Relaxed point defects in Cu3PSe2S2 (Pmn21)

Each is one defect in a periodic cell, named by the atoms that it adds and removes. Nearby atoms may have rearranged, and its site needn't be the most stable one. Unless it was free, the lattice is the bulk crystal's, which may come from another functional.

Mn in place of one P atom (Cu24MnP7S16Se16, charge +2, atomic moments summing to 2 μB), loosely relaxed in r2SCAN:
64
Lattice="7.3713 6.5077 -6.2372 7.3713 -6.5077 -6.2372 -7.3713 6.5077 -6.2372" pbc="T T T"
P 7.37 5.363 -15.646
S 5.66 4.358 -14.951
S 9.081 4.357 -14.951
Se 3.658 7.622 -14.803
Cu 1.831 4.338 -12.733
Cu 5.468 4.316 -12.688
Cu 9.269 4.316 -12.688
Cu 1.871 10.802 -12.684
P 3.673 7.686 -12.55
Cu 7.37 1.135 -12.549
P 3.675 1.197 -12.547
P 11.064 1.196 -12.547
S 1.973 2.199 -11.857
S 5.39 2.191 -11.854
S 9.35 2.191 -11.854
S 1.956 8.681 -11.848
Se 7.369 5.345 -11.691
Se 3.648 5.576 -11.747
Se -0.002 11.867 -11.679
Se -0.002 5.341 -11.646
Cu -1.878 2.232 -9.572
Cu 1.875 2.23 -9.572
Cu 5.55 2.216 -9.597
Cu 9.191 2.217 -9.597
Cu -1.779 8.757 -9.56
Cu 1.774 8.756 -9.56
P 7.37 -1.199 -9.442
Cu 3.696 -1.124 -9.362
Cu 11.046 -1.125 -9.364
P 7.369 5.326 -9.42
Mn -0.002 5.196 -9.285
Cu 3.77 5.411 -9.342
S 5.654 -2.221 -8.763
S 9.086 -2.221 -8.763
Se 7.37 0.916 -8.68
Se -0.002 0.985 -8.683
S -1.947 4.28 -8.715
S 1.944 4.278 -8.719
S 5.674 4.307 -8.721
S 9.065 4.308 -8.72
Se -0.003 7.474 -8.679
Se 3.712 1.115 -8.564
Se -3.658 7.682 -8.582
Se 3.655 7.683 -8.583
Cu 5.536 -2.17 -6.495
Cu -1.912 4.281 -6.478
Cu 1.908 4.28 -6.481
Cu 5.497 4.292 -6.448
Cu 7.37 1.029 -6.275
Cu -0.001 1.087 -6.285
P 3.695 1.177 -6.311
Cu 7.371 -5.402 -6.242
S 5.395 -4.31 -5.62
S -1.973 2.163 -5.62
S 1.971 2.164 -5.621
S 5.412 2.173 -5.609
Se 3.717 -0.933 -5.51
Se -0.001 5.342 -5.467
Se -3.695 5.594 -5.516
Se 3.69 5.592 -5.517
Cu -1.821 2.17 -3.368
Cu 1.818 2.17 -3.368
Cu 3.599 -1.097 -3.104
Se -0.001 0.919 -2.407

Mn in place of one P atom (Cu24MnP7S16Se16, atomic moments summing to 2 μB), loosely relaxed in r2SCAN:
64
Lattice="7.3713 6.5077 -6.2372 7.3713 -6.5077 -6.2372 -7.3713 6.5077 -6.2372" pbc="T T T"
P 7.37 5.353 -15.65
S 5.653 4.354 -14.953
S 9.088 4.354 -14.952
Se 3.652 7.628 -14.786
Cu 1.833 4.317 -12.741
Cu 5.488 4.298 -12.7
Cu 9.247 4.299 -12.7
Cu 1.852 10.785 -12.696
Cu 7.369 1.137 -12.521
P 3.676 1.195 -12.538
P 11.064 1.197 -12.536
P 3.674 7.686 -12.537
S 1.964 2.201 -11.856
S 5.398 2.194 -11.845
S 9.34 2.193 -11.847
Se 3.672 5.594 -11.777
S 1.948 8.682 -11.842
Se 7.368 5.352 -11.672
Se -0.003 11.869 -11.662
Se -0.002 5.328 -11.638
Cu -1.88 2.219 -9.584
Cu 1.875 2.217 -9.588
Cu 5.552 2.216 -9.597
Cu 9.189 2.217 -9.598
Cu -1.793 8.764 -9.568
Cu 1.787 8.763 -9.568
P 7.371 -1.199 -9.448
Cu 3.693 -1.112 -9.371
Cu 11.049 -1.112 -9.372
P 7.37 5.318 -9.419
Cu 3.783 5.422 -9.356
Mn -0.002 5.196 -9.263
S 5.644 -2.204 -8.753
S 9.098 -2.204 -8.753
Se 7.371 0.897 -8.686
Se -0.001 0.965 -8.69
S -1.957 4.275 -8.718
S 1.954 4.272 -8.72
S 5.664 4.309 -8.716
S 9.076 4.309 -8.715
Se -0.003 7.488 -8.668
Se -3.67 7.68 -8.566
Se 3.665 7.68 -8.565
Se 3.717 1.121 -8.548
Cu 5.534 -2.191 -6.505
Cu -1.91 4.265 -6.487
Cu 1.907 4.266 -6.489
Cu 5.514 4.275 -6.461
Cu 7.37 1.029 -6.275
Cu -0.001 1.089 -6.278
P 3.695 1.178 -6.299
Cu 7.371 -5.406 -6.246
S 5.405 -4.307 -5.616
S -1.968 2.168 -5.608
S 1.965 2.168 -5.61
S 5.421 2.174 -5.603
Se 3.695 -0.914 -5.54
Se -3.701 5.61 -5.542
Se 3.698 5.61 -5.543
Se -0.002 5.342 -5.449
Cu -1.83 2.195 -3.363
Cu 1.826 2.195 -3.365
Cu 3.585 -1.086 -3.119
Se -0.001 0.904 -2.425

Mn in place of one P atom (Cu24MnP7S16Se16, charge -2, atomic moments summing to 3.7 μB), relaxed in r2SCAN:
64
Lattice="7.3713 6.5077 -6.2372 7.3713 -6.5077 -6.2372 -7.3713 6.5077 -6.2372" pbc="T T T"
P 7.37 5.365 -15.639
S 5.66 4.348 -14.958
S 9.08 4.348 -14.956
Se 3.675 7.623 -14.784
Cu 1.799 4.294 -12.806
Cu 5.483 4.29 -12.706
Cu 9.253 4.291 -12.705
Cu 1.857 10.77 -12.683
Cu 0 1.129 -12.453
P 3.658 1.191 -12.532
Cu 7.37 1.18 -12.533
P 11.082 1.191 -12.532
P 3.684 7.678 -12.534
S 1.959 2.23 -11.859
S 5.374 2.197 -11.822
S 9.366 2.197 -11.823
Se 3.654 5.591 -11.783
S 1.955 8.665 -11.831
Se -0.001 5.261 -11.691
Se 7.368 5.342 -11.668
Se -0.003 11.872 -11.66
Cu 5.53 2.216 -9.579
Cu 9.209 2.218 -9.58
Cu -1.864 2.275 -9.597
Cu 1.862 2.273 -9.599
Cu -1.774 8.732 -9.566
Cu 1.77 8.734 -9.568
P 7.369 -1.183 -9.475
Cu 3.671 -1.113 -9.373
Cu 11.069 -1.112 -9.372
P 7.369 5.298 -9.408
Cu 3.816 5.456 -9.384
Mn -0.001 5.143 -9.246
S 5.639 -2.205 -8.804
S 9.102 -2.205 -8.803
Se 7.37 0.909 -8.686
Se -0.001 0.986 -8.69
S -2.035 4.3 -8.693
S 2.032 4.298 -8.693
S 5.668 4.317 -8.711
S 9.072 4.317 -8.709
Se -0.002 7.491 -8.633
Se 3.693 1.114 -8.546
Se -3.688 7.697 -8.548
Se 3.684 7.698 -8.548
Cu 5.569 -2.215 -6.569
Cu -1.883 4.25 -6.485
Cu 1.882 4.252 -6.484
Cu 5.509 4.26 -6.448
Cu -0.001 1.09 -6.279
P 3.684 1.17 -6.296
Cu 7.37 0.978 -6.237
S 5.41 -4.277 -5.621
S -1.959 2.169 -5.597
S 1.956 2.169 -5.599
S 5.413 2.158 -5.592
Se 3.713 -0.918 -5.547
Se -0.001 5.387 -5.489
Se -3.695 5.605 -5.534
Se 3.692 5.606 -5.533
Cu -1.801 2.182 -3.357
Cu 1.798 2.184 -3.359
Cu 3.552 -1.052 -3.147
Se -0.001 0.881 -2.396

Mn in place of one P atom (Cu24MnP7S16Se16, charge -4, atomic moments summing to 3.8 μB), loosely relaxed in r2SCAN:
64
Lattice="7.3713 6.5077 -6.2372 7.3713 -6.5077 -6.2372 -7.3713 6.5077 -6.2372" pbc="T T T"
P 7.369 5.237 -15.561
S 5.398 4.406 -14.927
S 9.343 4.407 -14.925
Se 3.643 7.673 -14.767
Cu 1.831 4.272 -12.812
Cu 5.41 4.301 -12.696
Cu 9.325 4.304 -12.694
Cu 1.823 10.778 -12.687
Cu 7.371 1.188 -12.577
P 3.657 1.18 -12.535
P 11.083 1.181 -12.535
P 3.675 7.672 -12.522
S 1.953 2.216 -11.857
S 5.365 2.191 -11.824
S 9.376 2.191 -11.826
Se 0 5.295 -11.791
S 1.964 8.692 -11.82
Se 7.368 5.298 -11.697
Se 3.616 5.601 -11.721
Se -0.002 11.88 -11.641
Cu -1.83 2.199 -9.601
Cu 1.824 2.201 -9.602
Cu 5.563 2.223 -9.59
Cu 9.175 2.226 -9.593
Cu -1.88 8.842 -9.563
Cu 1.874 8.846 -9.563
P 7.369 -1.198 -9.486
Cu 3.784 -1.024 -9.416
Cu 10.956 -1.024 -9.415
P 7.369 5.302 -9.428
Cu 3.74 5.335 -9.315
Mn -0.001 5.367 -9.346
S 5.617 -2.201 -8.815
S 9.123 -2.202 -8.814
Se -0.002 0.926 -8.708
Se 7.37 0.91 -8.696
S -1.923 4.228 -8.681
S 1.922 4.228 -8.681
S 5.675 4.313 -8.713
S 9.064 4.314 -8.712
Se -0.001 7.715 -8.687
Se 3.722 1.165 -8.529
Se -3.684 7.611 -8.539
Se 3.678 7.612 -8.539
Cu 5.54 -2.239 -6.575
Cu -1.856 4.2 -6.468
Cu 1.852 4.201 -6.468
Cu 5.544 4.27 -6.451
Cu -0.002 1.056 -6.316
P 3.693 1.164 -6.284
Cu 7.371 -5.394 -6.241
Cu 7.371 1.04 -6.245
S 5.418 -4.293 -5.618
S -1.957 2.132 -5.574
S 1.954 2.131 -5.577
S 5.405 2.184 -5.581
Se -3.682 5.593 -5.553
Se 3.678 5.594 -5.553
Se 3.752 -0.908 -5.485
Se -0.001 5.386 -5.512
Cu -1.842 2.181 -3.327
Cu 1.839 2.182 -3.33
Cu 3.63 -1.173 -3.08
Se -0.001 0.897 -2.416

Mn in place of one P atom (Cu24MnP7S16Se16, charge -1, atomic moments summing to 2.8 μB), relaxed in r2SCAN:
64
Lattice="7.3713 6.5077 -6.2372 7.3713 -6.5077 -6.2372 -7.3713 6.5077 -6.2372" pbc="T T T"
P 7.37 5.366 -15.634
S 5.654 4.357 -14.951
S 9.088 4.358 -14.95
Se 3.665 7.628 -14.782
Cu 1.827 4.297 -12.803
Cu 5.472 4.3 -12.697
Cu 9.262 4.3 -12.697
Cu 1.855 10.776 -12.687
Cu -0.001 1.119 -12.456
P 3.666 1.19 -12.526
Cu 7.37 1.164 -12.509
P 11.075 1.19 -12.526
P 3.676 7.675 -12.528
S 1.962 2.223 -11.859
S 5.381 2.198 -11.827
S 9.36 2.198 -11.829
Se 3.641 5.584 -11.762
S 1.947 8.671 -11.834
Se -0.003 5.282 -11.738
Se 7.368 5.342 -11.672
Se -0.002 11.869 -11.656
Cu 5.537 2.223 -9.581
Cu 9.204 2.224 -9.582
Cu -1.877 2.256 -9.592
Cu 1.873 2.258 -9.591
Cu -1.774 8.748 -9.566
Cu 1.77 8.75 -9.565
P 7.369 -1.186 -9.476
Cu 3.684 -1.107 -9.368
Cu 11.058 -1.109 -9.367
P 7.37 5.312 -9.412
Mn -0.002 5.228 -9.337
Cu 3.775 5.421 -9.349
S 5.642 -2.215 -8.813
S 9.097 -2.214 -8.811
Se 7.37 0.91 -8.697
Se -0.001 0.988 -8.695
S -1.96 4.291 -8.693
S 1.957 4.292 -8.691
S 5.66 4.318 -8.713
S 9.08 4.318 -8.711
Se -0.001 7.504 -8.619
Se -3.661 7.682 -8.557
Se 3.658 7.683 -8.557
Se 3.703 1.122 -8.545
Cu 5.538 -2.211 -6.568
Cu -1.902 4.25 -6.479
Cu 1.9 4.252 -6.476
Cu 5.512 4.267 -6.451
Cu 7.369 1.005 -6.257
Cu -0.001 1.089 -6.282
P 3.691 1.168 -6.291
S 5.406 -4.285 -5.622
S -1.965 2.161 -5.598
S 1.963 2.162 -5.6
S 5.42 2.164 -5.596
Se 3.723 -0.924 -5.526
Se -0.002 5.359 -5.49
Se -3.692 5.603 -5.532
Se 3.691 5.603 -5.531
Cu -1.822 2.166 -3.357
Cu 1.82 2.168 -3.358
Cu 3.594 -1.087 -3.112
Se -0.001 0.896 -2.399

Mn in place of one P atom (Cu24MnP7S16Se16, charge +1, atomic moments summing to 1.2 μB), relaxed in r2SCAN:
64
Lattice="7.3713 6.5077 -6.2372 7.3713 -6.5077 -6.2372 -7.3713 6.5077 -6.2372" pbc="T T T"
P 7.369 5.359 -15.655
S 5.651 4.362 -14.953
S 9.086 4.36 -14.952
Se 3.649 7.624 -14.797
Cu 1.834 4.334 -12.74
Cu 5.467 4.315 -12.691
Cu 9.265 4.317 -12.692
Cu 1.859 10.789 -12.708
Cu 7.366 1.129 -12.549
P 3.675 1.193 -12.535
P 11.061 1.197 -12.535
P 3.668 7.699 -12.547
S 1.963 2.198 -11.866
S 5.394 2.196 -11.855
S 9.339 2.195 -11.858
S 1.947 8.686 -11.85
Se 3.651 5.583 -11.768
Se -0.004 5.345 -11.655
Se 7.367 5.346 -11.687
Se -0.005 11.853 -11.669
Cu -1.884 2.227 -9.589
Cu 1.884 2.226 -9.591
Cu 5.553 2.218 -9.605
Cu 9.189 2.222 -9.608
Cu -1.784 8.763 -9.557
Cu 1.775 8.762 -9.558
P 7.37 -1.205 -9.461
Cu 3.693 -1.114 -9.38
Cu 11.045 -1.114 -9.379
P 7.369 5.31 -9.42
Cu 3.76 5.406 -9.354
Mn -0.001 5.205 -9.296
S 5.645 -2.216 -8.769
S 9.093 -2.218 -8.769
Se 7.372 0.9 -8.705
Se -0.001 0.978 -8.707
S -1.939 4.279 -8.731
S 1.936 4.277 -8.732
S 5.659 4.309 -8.73
S 9.08 4.31 -8.728
Se -0.005 7.475 -8.684
Se 3.719 1.116 -8.557
Se -3.664 7.673 -8.577
Se 3.654 7.672 -8.577
Cu 5.533 -2.176 -6.503
Cu -1.908 4.247 -6.504
Cu 1.903 4.253 -6.504
Cu 5.504 4.279 -6.473
Cu 7.37 1.032 -6.296
Cu -0.001 1.079 -6.305
P 3.698 1.19 -6.306
Cu 7.37 -5.419 -6.249
S 5.404 -4.31 -5.626
S -1.966 2.153 -5.619
S 1.961 2.154 -5.622
S 5.421 2.178 -5.611
Se -3.694 5.604 -5.55
Se 3.714 -0.926 -5.532
Se -0.005 5.336 -5.471
Se 3.688 5.607 -5.55
Cu -1.83 2.176 -3.364
Cu 1.82 2.175 -3.367
Cu 3.608 -1.102 -3.118
Se -0.003 0.907 -2.424
